Relaxed surfaces of Hf5Sn2 (P-3m1)

Miller indices refer to the conventional cell with roughly a = 5.0 Å, c = 21.3 Å. A slab's termination, or an adsorbate's site, needn't be the most stable one. Unless it was free, the lattice is the bulk crystal's, which may come from another functional.

A (11-20) slab (60 Hf and 24 Sn atoms), relaxed in RPBE:
84
Lattice="8.755 0 0 0 21.251 0 0 0 22.5821" pbc="T T F"
Sn 2.625 3.265 6.933
Sn 6.13 17.986 6.933
Sn 2.694 9.152 7.117
Sn 6.061 12.099 7.117
Sn 5.988 6.079 7.218
Sn 2.767 15.172 7.218
Hf 3.034 6.183 7.515
Hf 5.721 15.068 7.515
Hf 2.882 0.3 7.603
Hf 5.663 2.995 7.604
Hf 5.668 9.118 7.553
Hf 3.087 12.133 7.553
Hf 3.092 18.256 7.604
Hf 5.873 20.951 7.603
Hf 8.622 1.551 7.674
Hf 8.696 4.62 7.718
Hf 8.734 7.624 7.672
Hf 0 10.626 7.674
Hf 0.021 13.627 7.672
Hf 0.059 16.631 7.718
Hf 0.133 19.7 7.674
Hf 1.554 2.854 9.845
Hf 7.201 18.397 9.845
Hf 4.408 4.614 9.908
Hf 4.385 7.609 9.939
Hf 4.378 10.626 9.936
Hf 4.37 13.642 9.939
Hf 4.347 16.637 9.908
Hf 4.461 1.485 9.952
Sn 1.484 6.009 10.026
Hf 7.274 6.223 10.003
Hf 1.502 9.045 9.968
Sn 7.278 9.185 10.041
Sn 1.477 12.066 10.041
Hf 7.253 12.206 9.968
Hf 1.481 15.028 10.003
Sn 7.271 15.242 10.026
Hf 4.294 19.766 9.952
Hf 7.313 0.233 10.06
Sn 7.307 3.227 10.128
Sn 1.448 18.024 10.128
Hf 1.442 21.018 10.06
Hf 2.936 0.233 12.522
Sn 2.929 3.227 12.454
Sn 2.9 9.185 12.541
Sn 5.855 12.066 12.541
Sn 5.826 18.024 12.454
Hf 5.819 21.018 12.522
Hf 0.083 1.485 12.63
Sn 5.861 6.009 12.556
Hf 2.896 6.223 12.579
Hf 0.008 7.609 12.643
Hf 5.879 9.045 12.614
Hf 0 10.626 12.646
Hf 2.876 12.206 12.614
Hf 8.747 13.642 12.643
Hf 5.859 15.028 12.579
Sn 2.894 15.242 12.556
Hf 8.672 19.766 12.63
Hf 5.931 2.854 12.737
Hf 0.03 4.614 12.674
Hf 8.725 16.637 12.674
Hf 2.824 18.397 12.737
Hf 4.245 1.551 14.908
Hf 4.318 4.62 14.865
Hf 4.356 7.624 14.91
Hf 4.378 10.626 14.908
Hf 4.399 13.627 14.91
Hf 4.437 16.631 14.865
Hf 4.51 19.7 14.908
Hf 7.259 0.3 14.979
Hf 1.286 2.995 14.978
Hf 1.291 9.118 15.029
Hf 7.464 12.133 15.029
Hf 7.469 18.256 14.978
Hf 1.496 20.951 14.979
Hf 7.411 6.183 15.067
Hf 1.344 15.068 15.067
Sn 1.611 6.079 15.364
Sn 7.144 15.172 15.364
Sn 7.071 9.152 15.465
Sn 1.684 12.099 15.465
Sn 7.002 3.265 15.649
Sn 1.753 17.986 15.649

A (11-20) slab with H added as an adsorbate (1 H, 60 Hf and 24 Sn atoms), relaxed in RPBE with the first 42 atoms held:
85
Lattice="8.755 0 0 0 21.251 0 0 0 22.5821" pbc="T T F"
Sn 2.625 3.265 5.683
Sn 6.13 17.986 5.683
Sn 2.694 9.152 5.867
Sn 6.061 12.099 5.867
Sn 5.988 6.079 5.968
Sn 2.767 15.172 5.968
Hf 3.034 6.183 6.265
Hf 5.668 9.118 6.303
Hf 3.087 12.133 6.303
Hf 5.721 15.068 6.265
Hf 2.882 0.3 6.353
Hf 8.622 1.551 6.424
Hf 5.663 2.995 6.354
Hf 8.734 7.624 6.422
Hf 0 10.626 6.424
Hf 0.021 13.627 6.422
Hf 3.092 18.256 6.354
Hf 0.133 19.7 6.424
Hf 5.873 20.951 6.353
Hf 8.696 4.62 6.468
Hf 0.059 16.631 6.468
Hf 1.554 2.854 8.595
Hf 7.201 18.397 8.595
Hf 4.461 1.485 8.702
Hf 4.408 4.614 8.658
Hf 4.385 7.609 8.689
Hf 1.502 9.045 8.718
Hf 4.378 10.626 8.686
Hf 7.253 12.206 8.718
Hf 4.37 13.642 8.689
Hf 4.347 16.637 8.658
Hf 4.294 19.766 8.702
Hf 7.313 0.233 8.81
Sn 1.484 6.009 8.776
Hf 7.274 6.223 8.753
Sn 7.278 9.185 8.791
Sn 1.477 12.066 8.791
Hf 1.481 15.028 8.753
Sn 7.271 15.242 8.776
Hf 1.442 21.018 8.81
Sn 7.307 3.227 8.878
Sn 1.448 18.024 8.878
Sn 2.941 3.229 11.227
Sn 5.837 18.043 11.205
Hf 5.84 21.015 11.229
Hf 2.963 0.235 11.328
Hf 0.134 1.475 11.287
Sn 5.849 5.997 11.311
Hf 2.89 6.226 11.318
Sn 2.884 9.189 11.295
Sn 5.855 12.078 11.291
Hf 5.852 15.053 11.327
Sn 2.879 15.25 11.311
Hf 0.018 4.633 11.388
Hf 8.753 7.62 11.395
Hf 5.868 9.044 11.364
Hf 8.738 10.64 11.389
Hf 2.862 12.212 11.373
Hf 8.741 13.654 11.397
Hf 8.712 16.658 11.436
Hf 2.855 18.392 11.437
Hf 8.697 19.758 11.422
Hf 5.982 2.825 11.572
Hf 7.256 0.536 13.629
Hf 4.243 4.649 13.628
Hf 4.351 10.62 13.64
Hf 4.359 13.674 13.625
Hf 4.4 16.681 13.612
Hf 4.401 19.779 13.582
Hf 1.118 2.997 13.711
Hf 4.322 7.627 13.657
Hf 7.412 18.299 13.747
Hf 4.103 1.647 13.775
Hf 7.384 6.175 13.82
Hf 1.269 9.171 13.778
Hf 7.463 12.13 13.802
Hf 1.321 15.086 13.82
Hf 1.446 21.062 13.796
Sn 1.562 6.106 14.096
Sn 7.11 15.21 14.108
Sn 7.04 9.132 14.218
Sn 1.694 12.131 14.246
Sn 1.685 18.042 14.304
H 5.49 12.157 14.539
Sn 6.828 3.344 14.608

A (11-20) slab with H added as an adsorbate (1 H, 60 Hf and 24 Sn atoms), relaxed in RPBE with the first 42 atoms held:
85
Lattice="8.755 0 0 0 21.251 0 0 0 22.5821" pbc="T T F"
Sn 2.625 3.265 5.683
Sn 6.13 17.986 5.683
Sn 2.694 9.152 5.867
Sn 6.061 12.099 5.867
Sn 5.988 6.079 5.968
Sn 2.767 15.172 5.968
Hf 3.034 6.183 6.265
Hf 5.668 9.118 6.303
Hf 3.087 12.133 6.303
Hf 5.721 15.068 6.265
Hf 2.882 0.3 6.353
Hf 8.622 1.551 6.424
Hf 5.663 2.995 6.354
Hf 8.734 7.624 6.422
Hf 0 10.626 6.424
Hf 0.021 13.627 6.422
Hf 3.092 18.256 6.354
Hf 0.133 19.7 6.424
Hf 5.873 20.951 6.353
Hf 8.696 4.62 6.468
Hf 0.059 16.631 6.468
Hf 1.554 2.854 8.595
Hf 7.201 18.397 8.595
Hf 4.461 1.485 8.702
Hf 4.408 4.614 8.658
Hf 4.385 7.609 8.689
Hf 1.502 9.045 8.718
Hf 4.378 10.626 8.686
Hf 7.253 12.206 8.718
Hf 4.37 13.642 8.689
Hf 4.347 16.637 8.658
Hf 4.294 19.766 8.702
Hf 7.313 0.233 8.81
Sn 1.484 6.009 8.776
Hf 7.274 6.223 8.753
Sn 7.278 9.185 8.791
Sn 1.477 12.066 8.791
Hf 1.481 15.028 8.753
Sn 7.271 15.242 8.776
Hf 1.442 21.018 8.81
Sn 7.307 3.227 8.878
Sn 1.448 18.024 8.878
Sn 2.895 3.229 11.229
Sn 5.837 18.023 11.2
Hf 2.911 0.238 11.289
Sn 5.858 6.017 11.3
Hf 2.894 6.224 11.326
Sn 2.898 9.186 11.293
Sn 5.852 12.07 11.291
Hf 5.861 15.03 11.328
Sn 2.893 15.241 11.305
Hf 5.813 21.013 11.27
Hf 0.056 1.506 11.403
Hf 0.015 4.62 11.411
Hf 0.007 7.615 11.389
Hf 5.878 9.053 11.36
Hf 0 10.627 11.4
Hf 2.872 12.205 11.364
Hf 8.746 13.642 11.389
Hf 8.728 16.644 11.423
Hf 8.685 19.776 11.396
Hf 5.892 2.861 11.452
Hf 2.842 18.398 11.469
Hf 4.329 4.63 13.606
Hf 4.432 16.629 13.608
Hf 4.513 19.695 13.644
Hf 7.243 0.279 13.747
Hf 4.212 1.563 13.669
Hf 4.357 7.626 13.661
Hf 4.375 10.627 13.657
Hf 4.392 13.631 13.659
Hf 7.456 18.255 13.733
Hf 1.278 3.004 13.78
Hf 7.41 6.189 13.805
Hf 1.287 9.11 13.782
Hf 7.457 12.14 13.779
Hf 1.334 15.067 13.812
Hf 1.499 20.982 13.793
Sn 1.614 6.074 14.109
Sn 7.135 15.174 14.121
Sn 7.07 9.159 14.21
Sn 1.677 12.094 14.21
Sn 7.01 3.252 14.335
Sn 1.74 18.001 14.356
H 2.315 1.463 14.694

A (11-20) slab with H added as an adsorbate (1 H, 60 Hf and 24 Sn atoms), relaxed in RPBE with the first 42 atoms held:
85
Lattice="8.755 0 0 0 21.251 0 0 0 22.5821" pbc="T T F"
Sn 2.625 3.265 5.683
Sn 6.13 17.986 5.683
Sn 2.694 9.152 5.867
Sn 6.061 12.099 5.867
Sn 5.988 6.079 5.968
Sn 2.767 15.172 5.968
Hf 3.034 6.183 6.265
Hf 5.668 9.118 6.303
Hf 3.087 12.133 6.303
Hf 5.721 15.068 6.265
Hf 2.882 0.3 6.353
Hf 8.622 1.551 6.424
Hf 5.663 2.995 6.354
Hf 8.734 7.624 6.422
Hf 0 10.626 6.424
Hf 0.021 13.627 6.422
Hf 3.092 18.256 6.354
Hf 0.133 19.7 6.424
Hf 5.873 20.951 6.353
Hf 8.696 4.62 6.468
Hf 0.059 16.631 6.468
Hf 1.554 2.854 8.595
Hf 7.201 18.397 8.595
Hf 4.461 1.485 8.702
Hf 4.408 4.614 8.658
Hf 4.385 7.609 8.689
Hf 1.502 9.045 8.718
Hf 4.378 10.626 8.686
Hf 7.253 12.206 8.718
Hf 4.37 13.642 8.689
Hf 4.347 16.637 8.658
Hf 4.294 19.766 8.702
Hf 7.313 0.233 8.81
Sn 1.484 6.009 8.776
Hf 7.274 6.223 8.753
Sn 7.278 9.185 8.791
Sn 1.477 12.066 8.791
Hf 1.481 15.028 8.753
Sn 7.271 15.242 8.776
Hf 1.442 21.018 8.81
Sn 7.307 3.227 8.878
Sn 1.448 18.024 8.878
Sn 2.961 3.225 11.232
Sn 5.832 18.032 11.209
Hf 2.96 0.226 11.288
Hf 0.116 1.472 11.305
Sn 5.845 5.995 11.31
Hf 2.885 6.241 11.325
Sn 2.892 9.199 11.292
Sn 5.844 12.071 11.29
Hf 5.858 15.035 11.33
Sn 2.893 15.247 11.305
Hf 5.845 21.008 11.25
Hf 0.028 4.631 11.399
Hf 8.751 7.616 11.391
Hf 5.871 9.044 11.363
Hf 8.741 10.635 11.395
Hf 2.864 12.214 11.366
Hf 8.741 13.651 11.391
Hf 8.714 16.661 11.431
Hf 8.684 19.766 11.398
Hf 2.841 18.39 11.464
Hf 5.999 2.823 11.569
Hf 4.229 4.66 13.639
Hf 4.43 16.659 13.612
Hf 4.422 19.765 13.613
Hf 7.267 0.51 13.653
Hf 1.134 2.981 13.711
Hf 4.33 7.64 13.661
Hf 4.361 10.636 13.657
Hf 4.383 13.641 13.655
Hf 7.441 18.307 13.74
Hf 4.093 1.584 13.763
Hf 7.369 6.2 13.816
Hf 1.273 9.14 13.773
Hf 7.446 12.161 13.778
Hf 1.326 15.083 13.808
Hf 1.505 21.008 13.786
Sn 1.552 6.086 14.101
Sn 7.125 15.209 14.123
Sn 7.054 9.174 14.211
Sn 1.667 12.118 14.211
Sn 1.709 17.997 14.344
Sn 6.824 3.342 14.577
H 3.387 21.137 14.839
